Relaxed structures: I41/a SrAu2O4(100) on Pmc21 ScAlN2(100) [wurtzite (11-20)]

1 cell of SrAu2O4(100) on 2 of ScAlN2(100), with [010] along [010]; the film is strained by −3.3% and −4.2% in the plane and +4.4% along its normal. The learned potential PET-MAD placed the film on the substrate, for up to three pairs of terminations. DFT then relaxed up to 6 Å on each side of the interface, with the rest of the substrate held and the rest of the film rigid, and the same atoms of each slab alone.

The interface (24 Al, 24 Au, 48 N, 48 O, 24 Sc and 12 Sr atoms), relaxed in r2SCAN+rVV10:
180
Lattice="0 5.9155 0 -9.8678 0 0 0 0 51.84" pbc="T T F"
Sc -7.434 1.011 6.612
Sc -2.5 1.011 6.612
Sc -4.967 4.91 6.613
Sc -0.033 4.91 6.613
N -5.326 0.983 6.748
N -0.392 0.983 6.748
N -7.79 4.938 6.748
N -2.856 4.938 6.748
N -7.916 2.125 8.249
N -2.982 2.125 8.249
N -5.446 3.794 8.25
N -0.512 3.794 8.25
Al -9.816 1.985 8.292
Al -4.882 1.985 8.292
Al -7.347 3.933 8.291
Al -2.413 3.933 8.291
Sc -7.414 1.039 9.952
Sc -2.48 1.039 9.952
N -5.247 1.086 9.978
N -0.313 1.086 9.978
N -7.714 4.832 9.979
N -2.78 4.832 9.979
Sc -4.944 4.878 9.954
Sc -0.01 4.878 9.954
Al -9.776 2.013 11.616
Al -4.842 2.013 11.616
N -7.898 2.132 11.616
N -2.964 2.132 11.616
N -5.431 3.784 11.616
N -0.497 3.784 11.616
Al -7.309 3.903 11.616
Al -2.375 3.903 11.616
Sc -7.404 1.038 13.277
Sc -2.47 1.038 13.277
N -5.242 1.085 13.277
N -0.308 1.085 13.277
N -7.709 4.83 13.277
N -2.775 4.83 13.277
Sc -4.937 4.878 13.277
Sc -0.003 4.878 13.277
Al -9.776 2.013 14.938
Al -4.842 2.013 14.938
N -7.898 2.132 14.938
N -2.964 2.132 14.938
N -5.431 3.784 14.938
N -0.497 3.784 14.938
Al -7.309 3.903 14.938
Al -2.375 3.903 14.938
Sc -7.404 1.038 16.599
Sc -2.47 1.038 16.599
N -5.242 1.085 16.599
N -0.308 1.085 16.599
N -7.709 4.83 16.599
N -2.775 4.83 16.599
Sc -4.937 4.878 16.599
Sc -0.003 4.878 16.599
Al -9.776 2.013 18.26
Al -4.842 2.013 18.26
N -7.898 2.132 18.26
N -2.964 2.132 18.26
N -5.431 3.784 18.26
N -0.497 3.784 18.26
Al -7.309 3.903 18.26
Al -2.375 3.903 18.26
Sc -7.404 1.038 19.921
Sc -2.47 1.038 19.921
N -5.242 1.085 19.921
N -0.308 1.085 19.921
N -7.709 4.83 19.921
N -2.775 4.83 19.921
Sc -4.937 4.878 19.921
Sc -0.003 4.878 19.921
Al -9.811 2.023 21.514
Al -4.8 2.044 21.538
N -7.91 2.087 21.558
N -2.946 2.155 21.585
N -5.431 3.813 21.635
N -0.463 3.823 21.635
Al -7.334 3.858 21.58
Al -2.335 3.913 21.615
Sc -7.214 0.777 22.97
N -0.507 1.036 22.998
N -5.118 1.017 23.159
N -7.883 4.726 23.199
Sc -2.624 1.111 23.376
Sc -4.784 4.796 23.375
N -2.63 4.808 23.381
Sc -0.152 4.901 23.413
N -7.84 1.978 24.411
Al -9.728 1.863 24.461
Al -7.389 3.755 24.728
Al -4.976 2.105 24.788
N -3.152 2.255 25.045
N -5.579 3.848 24.962
N -0.466 3.451 25.108
Al -2.292 3.896 25.11
O -9.564 0.383 25.501
Au -7.623 0.804 26.004
O -5.658 1.131 26.165
O -7.976 3.753 26.432
O -2.182 5.272 26.395
Au -9.735 3.096 27.101
Au -0.354 5.8 27.296
Sr -3.502 1.225 27.405
Sr -5.929 4.381 27.479
O -8.231 0.001 27.995
O -1.628 2.654 28.066
O -4.122 3.287 28.796
O -5.713 0.523 28.857
Au -7.435 1.572 28.947
O -9.126 2.581 29.018
Au -2.417 4.273 28.977
O -0.739 5.305 29.164
O -3.177 0.081 29.702
O -6.638 3.216 29.707
Sr -1.203 1.535 30.546
Au -4.886 2.938 30.611
Sr -8.623 4.495 30.599
Au -4.948 5.906 30.611
O -6.684 5.751 31.546
O -3.15 2.763 31.555
O -9.141 0.65 32.032
O -0.7 3.604 32.029
Au -7.387 1.568 32.21
Au -2.451 4.524 32.212
O -5.632 2.483 32.393
O -4.2 5.446 32.39
O -1.72 0.332 32.879
O -8.118 3.289 32.876
Au -9.853 0.09 33.824
Sr -3.685 1.567 33.825
Au -9.852 3.046 33.822
Sr -6.153 4.524 33.822
O -1.72 2.806 34.766
O -8.118 5.76 34.768
O -5.633 0.646 35.253
O -4.207 3.608 35.256
Au -7.385 1.566 35.436
Au -2.453 4.526 35.434
O -9.134 2.489 35.614
O -0.698 5.441 35.617
O -3.185 0.331 36.1
O -6.654 3.29 36.103
Au -4.918 0.089 37.046
Sr -1.219 1.566 37.046
Au -4.919 3.048 37.048
Sr -8.619 4.525 37.049
O -3.184 2.802 37.992
O -6.653 5.763 37.99
O -9.141 0.65 38.48
O -0.7 3.604 38.477
Au -7.387 1.568 38.658
Au -2.451 4.524 38.66
O -5.632 2.483 38.841
O -4.2 5.446 38.837
O -1.72 0.332 39.327
O -8.118 3.289 39.324
Au -9.849 0.151 40.289
Sr -3.677 1.624 40.281
Au -9.848 3.114 40.285
Sr -6.172 4.586 40.27
O -1.728 2.96 41.219
O -8.114 5.839 41.219
O -4.177 3.809 41.641
O -5.633 0.768 41.676
Au -7.389 1.653 41.894
Au -2.429 4.713 41.892
O -9.127 2.617 42.091
O -0.678 5.63 42.114
O -6.651 3.367 42.544
O -3.143 0.507 42.587
Au -4.929 0.308 43.514
Sr -1.282 1.88 43.464
Au -4.922 3.186 43.485
Sr -8.49 4.674 43.539
O -6.754 0.261 44.2
O -3.316 2.925 44.59
O -0.635 3.897 44.748
Au -2.424 4.654 44.988
O -4.034 5.738 45.222

The strained slab of I41/a SrAu2O4(100) alone (24 Au, 48 O and 12 Sr atoms), relaxed in r2SCAN+rVV10:
84
Lattice="0 5.9155 0 -9.8678 0 0 0 0 33.6" pbc="T T F"
O -9.11 0.754 7.031
O -5.578 0.455 7.235
Au -7.235 1.364 7.258
O -8.166 3.1 7.616
O -1.763 0.057 7.91
Sr -3.61 1.296 8.633
Au -9.839 2.93 8.637
Sr -6.275 4.446 8.734
Au -0.005 5.875 8.693
O -1.744 2.721 9.516
O -8.129 5.664 9.694
O -4.25 3.473 10.003
O -5.663 0.562 10.121
Au -2.492 4.41 10.216
Au -7.409 1.484 10.324
O -9.154 2.408 10.518
O -0.74 5.292 10.469
O -3.207 0.225 10.918
O -6.685 3.233 10.953
Au -4.933 0.053 11.893
Sr -1.259 1.526 11.866
Au -4.929 3.017 11.86
Sr -8.647 4.508 11.922
O -3.186 2.826 12.81
O -6.668 5.779 12.845
O -9.147 0.681 13.317
O -0.706 3.634 13.313
Au -7.393 1.599 13.494
Au -2.457 4.554 13.496
O -5.638 2.514 13.677
O -4.207 5.477 13.674
O -1.727 0.363 14.163
O -8.125 3.32 14.16
Au -9.86 0.121 15.108
Sr -3.692 1.597 15.109
Au -9.858 3.077 15.106
Sr -6.159 4.555 15.106
O -1.726 2.836 16.05
O -8.125 5.791 16.052
O -5.64 0.676 16.538
O -4.213 3.638 16.541
Au -7.391 1.597 16.72
Au -2.459 4.556 16.718
O -9.141 2.519 16.898
O -0.704 5.472 16.901
O -3.191 0.362 17.384
O -6.661 3.321 17.387
Au -4.925 0.119 18.33
Sr -1.225 1.597 18.33
Au -4.926 3.079 18.332
Sr -8.626 4.555 18.333
O -3.191 2.833 19.276
O -6.66 5.794 19.274
O -9.147 0.681 19.765
O -0.706 3.634 19.761
Au -7.393 1.599 19.942
Au -2.457 4.554 19.944
O -5.638 2.514 20.125
O -4.207 5.477 20.122
O -1.727 0.363 20.611
O -8.125 3.32 20.608
Au -9.855 0.182 21.573
Sr -3.683 1.655 21.565
Au -9.854 3.144 21.57
Sr -6.178 4.617 21.555
O -1.735 2.991 22.503
O -8.12 5.87 22.504
O -4.184 3.84 22.925
O -5.639 0.799 22.96
Au -7.395 1.683 23.178
Au -2.435 4.743 23.176
O -9.133 2.648 23.375
O -0.684 5.661 23.398
O -6.657 3.398 23.828
O -3.15 0.538 23.871
Sr -1.288 1.91 24.748
Au -4.936 0.338 24.798
Au -4.928 3.216 24.769
Sr -8.496 4.705 24.823
O -6.76 0.292 25.484
O -3.322 2.955 25.875
O -0.641 3.928 26.032
Au -2.43 4.684 26.272
O -4.04 5.768 26.506

The interface (24 Al, 24 Au, 48 N, 48 O, 24 Sc and 12 Sr atoms), relaxed in r2SCAN+rVV10:
180
Lattice="0 5.9155 0 -9.8678 0 0 0 0 53.76" pbc="T T F"
N -7.95 2.082 7.402
N -3.016 2.082 7.402
N -5.483 3.836 7.402
N -0.549 3.836 7.402
Al -9.702 2.229 7.711
Al -4.768 2.229 7.711
Al -7.235 3.689 7.711
Al -2.301 3.689 7.711
Sc -7.413 1.004 9.019
Sc -2.479 1.004 9.019
Sc -4.945 4.914 9.02
Sc -0.011 4.914 9.02
N -5.269 1.103 9.106
N -0.335 1.103 9.106
N -7.736 4.816 9.106
N -2.802 4.816 9.106
N -7.897 2.114 10.709
N -2.963 2.114 10.709
N -5.431 3.802 10.708
N -0.497 3.802 10.708
Al -9.78 2.025 10.76
Al -4.846 2.025 10.76
Al -7.314 3.891 10.76
Al -2.38 3.891 10.76
Sc -7.404 1.038 12.388
Sc -2.47 1.038 12.388
N -5.242 1.085 12.388
N -0.308 1.085 12.388
N -7.709 4.83 12.388
N -2.775 4.83 12.388
Sc -4.937 4.878 12.388
Sc -0.003 4.878 12.388
Al -9.776 2.013 14.048
Al -4.842 2.013 14.048
N -7.898 2.132 14.048
N -2.964 2.132 14.048
N -5.431 3.784 14.048
N -0.497 3.784 14.048
Al -7.309 3.903 14.048
Al -2.375 3.903 14.048
Sc -7.404 1.038 15.709
Sc -2.47 1.038 15.709
N -5.242 1.085 15.709
N -0.308 1.085 15.709
N -7.709 4.83 15.709
N -2.775 4.83 15.709
Sc -4.937 4.878 15.709
Sc -0.003 4.878 15.709
Al -9.776 2.013 17.37
Al -4.842 2.013 17.37
N -7.898 2.132 17.37
N -2.964 2.132 17.37
N -5.431 3.784 17.37
N -0.497 3.784 17.37
Al -7.309 3.903 17.37
Al -2.375 3.903 17.37
Sc -7.404 1.038 19.031
Sc -2.47 1.038 19.031
N -5.242 1.085 19.031
N -0.308 1.085 19.031
N -7.709 4.83 19.031
N -2.775 4.83 19.031
Sc -4.937 4.878 19.031
Sc -0.003 4.878 19.031
Al -9.776 2.013 20.692
Al -4.842 2.013 20.692
N -7.898 2.132 20.692
N -2.964 2.132 20.692
N -5.431 3.784 20.692
N -0.497 3.784 20.692
Al -7.309 3.903 20.692
Al -2.375 3.903 20.692
N -0.382 1.072 22.292
N -2.765 4.824 22.32
N -7.743 4.868 22.295
Sc -4.919 4.877 22.339
Sc -2.56 1.041 22.393
Sc -7.361 1.051 22.391
N -5.21 1.09 22.39
Sc -0.037 4.89 22.37
Al -9.797 1.955 23.885
Al -7.31 3.948 23.926
Al -2.401 3.865 23.942
N -7.956 2.189 24.026
N -0.509 3.723 24.012
N -5.461 3.811 23.957
Al -4.891 2.057 24.138
N -2.986 2.094 24.132
N -0.165 0.614 25.335
N -3.085 4.997 25.293
N -7.562 4.994 25.523
Sc -5.335 5.163 25.596
N -5.604 1.29 25.736
Sc -2.168 1.012 25.762
Sc -7.768 1.219 25.824
Sc -9.592 4.479 25.773
O -1.309 3.092 26.523
Au -3.06 3.93 27.021
O -8.646 2.771 27.259
O -4.855 4.699 27.489
O -2.435 0.525 27.672
Au -0.524 2.778 28.316
Au -0.665 5.898 28.343
Sr -4.51 1.229 28.477
Sr -6.948 4.13 28.515
O -2.46 2.83 29.011
O -8.783 5.543 29.241
O -6.376 0.348 29.877
O -4.866 3.346 29.909
Au -8.091 1.324 30.032
Au -3.142 4.377 30.059
O -9.811 2.324 30.181
O -1.4 5.275 30.275
O -3.881 0.148 30.808
O -7.365 3.034 30.769
Sr -1.91 1.443 31.679
Au -5.605 2.868 31.691
Sr -9.325 4.384 31.67
Au -5.643 5.833 31.696
O -3.865 2.699 32.627
O -7.388 5.651 32.624
O -9.846 0.558 33.115
O -1.405 3.519 33.118
Au -8.095 1.478 33.298
Au -3.159 4.438 33.296
O -6.345 2.4 33.475
O -4.914 5.353 33.479
O -2.427 0.243 33.962
O -8.825 3.202 33.965
Au -0.694 0 34.908
Sr -4.393 1.478 34.908
Au -0.692 2.96 34.91
Sr -6.86 4.436 34.911
O -2.427 2.714 35.854
O -8.826 5.675 35.852
O -6.338 0.562 36.342
O -4.912 3.515 36.339
Au -8.093 1.48 36.52
Au -3.161 4.436 36.522
O -9.848 2.395 36.703
O -1.411 5.358 36.7
O -3.891 0.244 37.188
O -7.361 3.201 37.186
Au -5.626 0.002 38.134
Sr -1.926 1.478 38.135
Au -5.628 2.958 38.132
Sr -9.327 4.436 38.132
O -3.892 2.717 39.076
O -7.361 5.672 39.078
O -9.846 0.558 39.563
O -1.405 3.519 39.566
Au -8.095 1.478 39.746
Au -3.159 4.438 39.744
O -6.345 2.4 39.923
O -4.914 5.353 39.927
O -2.427 0.243 40.41
O -8.825 3.202 40.412
Au -0.698 0.068 41.371
Sr -4.374 1.54 41.356
Au -0.697 3.021 41.375
Sr -6.869 4.494 41.367
O -2.432 2.793 42.305
O -8.817 5.83 42.305
O -6.369 0.763 42.727
O -4.913 3.638 42.762
Au -8.117 1.667 42.978
Au -3.157 4.522 42.98
O 0 2.584 43.2
O -1.419 5.487 43.177
O -3.895 0.321 43.63
O -7.402 3.377 43.673
Sr -9.264 4.749 44.55
Au -5.624 0.14 44.571
Sr -2.056 1.628 44.625
Au -5.616 3.177 44.6
O -3.792 3.131 45.286
O -7.23 5.794 45.676
O -0.043 0.851 45.834
Au -8.122 1.607 46.074
O -6.512 2.692 46.308
